Relaxed surfaces of Ga3SbAs6Al4 (Imm2)

Miller indices refer to the conventional cell with roughly a = 4.1 Å, b = 28.5 Å, c = 5.7 Å. A slab's termination, or an adsorbate's site, needn't be the most stable one. Unless it was free, the lattice is the bulk crystal's, which may come from another functional.

A (100) slab (24 Al, 36 As, 18 Ga and 6 Sb atoms), relaxed in r2SCAN:
84
Lattice="5.7368 0 0 0 28.4109 0 0 0 24.4257" pbc="T T F"
Sb 4.402 14.205 6.617
As 4.365 2.094 6.933
As 4.42 10.045 6.949
As 4.42 18.366 6.949
As 4.365 26.317 6.933
As 4.426 6.058 7.001
As 4.426 22.352 7.001
Ga 5.459 0 7.505
Ga 5.607 12.059 7.563
Ga 5.607 16.352 7.563
Al 5.604 4.048 7.658
Al 5.592 8.06 7.685
Al 5.592 20.351 7.685
Al 5.604 24.362 7.658
Ga 3.019 14.205 8.91
Ga 3.197 2.153 9.116
Al 3.165 6.097 9.112
Al 3.169 10.114 9.066
As 1.711 12.115 9.149
As 1.711 16.296 9.149
Al 3.169 18.297 9.066
Al 3.165 22.314 9.112
Ga 3.197 26.258 9.116
Sb 1.706 0 9.161
As 1.711 4.11 9.235
As 1.729 8.106 9.22
As 1.729 20.305 9.22
As 1.711 24.301 9.235
As 4.561 10.078 11.135
Sb 4.525 14.205 11.081
As 4.561 18.333 11.135
As 4.553 2.1 11.199
As 4.564 6.077 11.18
Al 0.279 8.084 11.236
Ga 0.298 12.057 11.199
Ga 0.298 16.354 11.199
Al 0.279 20.327 11.236
As 4.564 22.334 11.18
As 4.553 26.311 11.199
Ga 0.101 0 11.252
Al 0.295 4.079 11.271
Al 0.295 24.332 11.271
Ga 3.166 2.149 13.227
Al 3.147 6.121 13.189
As 1.696 8.128 13.246
Al 3.163 10.126 13.155
As 1.684 12.106 13.227
Ga 2.969 14.205 13.174
As 1.684 16.305 13.227
Al 3.163 18.285 13.155
As 1.696 20.283 13.246
Al 3.147 22.29 13.189
Ga 3.166 26.262 13.227
Sb 1.657 0 13.344
As 1.693 4.128 13.29
As 1.693 24.283 13.29
As 4.597 6.099 15.206
As 4.579 10.096 15.191
As 4.579 18.315 15.191
As 4.597 22.312 15.206
As 4.579 2.09 15.277
Al 0.297 8.108 15.314
Ga 0.329 12.053 15.31
Sb 4.574 14.205 15.265
Ga 0.329 16.358 15.31
Al 0.297 20.303 15.314
As 4.579 26.321 15.277
Al 0.3 4.092 15.359
Al 0.3 24.319 15.359
Ga 0.151 0 15.516
Al 2.723 6.145 16.741
Al 2.723 22.265 16.741
Al 2.736 10.157 16.768
Al 2.736 18.254 16.768
Ga 2.739 2.147 16.863
Ga 2.59 14.205 16.921
Ga 2.739 26.264 16.863
As 1.558 8.147 17.424
As 1.558 20.264 17.424
As 1.552 4.161 17.477
As 1.496 12.111 17.493
As 1.496 16.3 17.493
As 1.552 24.25 17.477
Sb 1.534 0 17.809

A (172) slab (24 Al, 36 As, 18 Ga and 6 Sb atoms), relaxed in r2SCAN with the first 28 atoms held:
84
Lattice="9.9393 0 0 -3.3098 16.4014 0 0 0 24.6382" pbc="T T F"
Ga 0.001 14.06 11.198
As 5.902 4.613 11.326
Al 0.114 6.92 11.32
As 2.59 6.957 11.327
As -0.728 9.232 11.28
Al 6.744 9.263 11.325
Ga 3.431 11.512 11.271
As 5.896 11.578 11.277
Sb 2.581 13.993 11.314
Ga 0.116 0.041 11.412
As 2.581 0.002 11.357
Al 6.742 2.29 11.357
As 9.21 2.345 11.362
Al 3.427 4.637 11.355
Ga 6.626 12.889 13.226
Al 6.739 5.749 13.349
As 5.897 8.061 13.308
Ga 0.117 10.341 13.299
As 2.582 10.407 13.306
Sb -0.733 12.822 13.343
Al 3.428 1.119 13.386
As 5.896 1.174 13.39
As 2.588 3.442 13.355
Al 0.113 3.466 13.384
As -0.724 5.786 13.355
Al 3.43 8.092 13.354
As 5.896 15.233 13.386
Ga 3.431 15.272 13.441
Sb 2.849 0.176 6.847
As 5.962 11.653 7.029
As 2.675 14.01 7.011
As 9.251 2.566 7.093
As 5.947 4.776 7.13
As 2.638 7.054 7.112
As -0.664 9.382 7.112
Ga 0.356 0.442 7.556
Ga 0.354 14.207 7.648
Al 3.661 11.909 7.745
Ga 6.925 2.669 7.797
Al 3.624 4.962 7.803
Al 0.324 7.28 7.792
Al 6.947 9.569 7.753
Ga 3.337 15.181 9.09
Al 3.386 8.061 9.231
Al 0.078 10.409 9.23
As -0.757 12.742 9.243
Ga 6.711 12.656 9.162
Sb 5.938 15.174 9.23
Ga 3.407 1.145 9.289
As 5.88 1.119 9.342
Al 0.074 3.448 9.272
As -0.767 5.761 9.331
Al 6.695 5.764 9.262
As 5.862 8.086 9.331
As 2.551 10.378 9.269
As 2.548 3.461 9.362
As 2.584 6.893 15.335
As -0.743 9.216 15.333
As 9.203 2.257 15.366
Al 3.411 4.573 15.424
As 5.891 4.583 15.353
Al 0.103 6.899 15.446
Ga 6.727 9.127 15.396
Ga 3.22 11.602 15.414
Sb 5.83 11.605 15.379
As 2.562 13.997 15.414
As -0.741 16.358 15.396
Al 6.727 2.27 15.46
Ga 0.104 14.046 15.541
Al -3.213 16.335 15.466
Al 3.674 1.48 16.913
Al 0.373 3.774 16.897
Al 7.001 6.068 16.905
Al 3.671 15.518 16.934
Ga 3.689 8.32 16.963
Ga 0.155 10.779 16.966
Ga 6.978 13.264 17.015
As 5.992 1.235 17.568
As 2.694 3.587 17.564
As -0.618 5.87 17.565
As 6.031 8.172 17.581
As -0.646 12.977 17.649
As 5.995 15.385 17.617
Sb 2.607 10.563 17.814

A (110) slab (24 Al, 36 As, 18 Ga and 6 Sb atoms), relaxed in r2SCAN:
84
Lattice="5.7368 0 0 0 28.6993 0 0 0 26.3325" pbc="T T F"
As 4.167 1.964 7.302
As 2.353 15.954 7.647
Ga 4.816 28.291 7.837
As 4.216 5.944 7.865
As 1.791 20.261 7.859
Al 5.389 3.824 8.244
As 4.185 9.93 8.29
As 1.825 24.36 8.25
Al 3.026 18.222 8.354
Al 2.94 22.251 8.714
Al 5.387 7.846 8.781
Ga 3.254 26.345 8.804
Sb 4.32 14.423 8.952
Sb 1.488 28.335 8.995
Ga 5.38 11.858 9.095
Ga 2.922 1.809 9.404
Ga 0.598 16.143 9.465
As 1.492 3.761 9.835
As 4.893 18.125 9.865
Al 2.954 5.735 9.964
Al 0.541 20.141 9.981
As 1.519 7.738 10.322
As 4.818 22.119 10.265
Al 2.936 9.774 10.428
Al 0.52 24.164 10.367
As 1.506 11.811 10.752
As 4.638 26.029 10.826
Ga 2.951 13.834 11.137
Ga 0.035 28.16 11.162
As 4.373 1.487 11.465
As 1.764 15.887 11.592
Al 0.082 3.442 11.83
Al 3.357 17.802 11.833
As 4.342 5.435 12.023
As 1.934 19.813 12.018
Al 0.044 7.431 12.317
Al 3.394 21.794 12.297
As 4.344 9.45 12.472
As 1.822 23.71 12.454
Ga 0.169 11.338 12.826
Ga 3.204 25.677 12.765
Sb 4.534 13.508 13.168
Sb 1.666 27.819 13.164
Ga 3.038 1.29 13.506
Ga 0.335 15.651 13.568
As 1.476 3.178 13.861
As 4.69 17.618 13.879
Al 2.913 5.197 14.016
Al 0.526 19.534 14.035
As 1.474 7.193 14.31
As 4.802 21.514 14.315
Al 2.951 9.186 14.502
Al 0.489 23.525 14.499
As 4.632 25.44 14.741
As 1.505 11.141 14.868
Ga 2.903 13.167 15.171
Ga 0.082 27.494 15.196
As 1.769 15.298 15.506
As 4.375 0.817 15.581
Al 0.068 2.854 15.904
As 4.387 4.89 16.01
Al 3.388 17.163 15.966
As 1.95 19.209 16.067
Al 0.086 6.893 16.368
Al 3.41 21.186 16.352
As 4.361 8.867 16.498
As 2.024 23.203 16.467
Ga 0.053 10.819 16.928
Ga 3.467 25.184 16.867
Ga 2.512 0.77 17.238
Sb 4.356 12.992 17.338
Sb 1.452 26.904 17.381
Ga 0.386 14.982 17.529
Al 2.519 4.782 17.551
Al 0.072 19.076 17.618
As 1.317 2.698 18.043
Al 0.158 23.105 17.979
Al 2.52 8.804 18.088
As 4.694 16.967 18.082
As 1.348 6.684 18.468
Ga 1.947 13.036 18.495
As 4.66 21.066 18.474
As 5.221 25.373 18.685
As 1.298 10.664 19.03
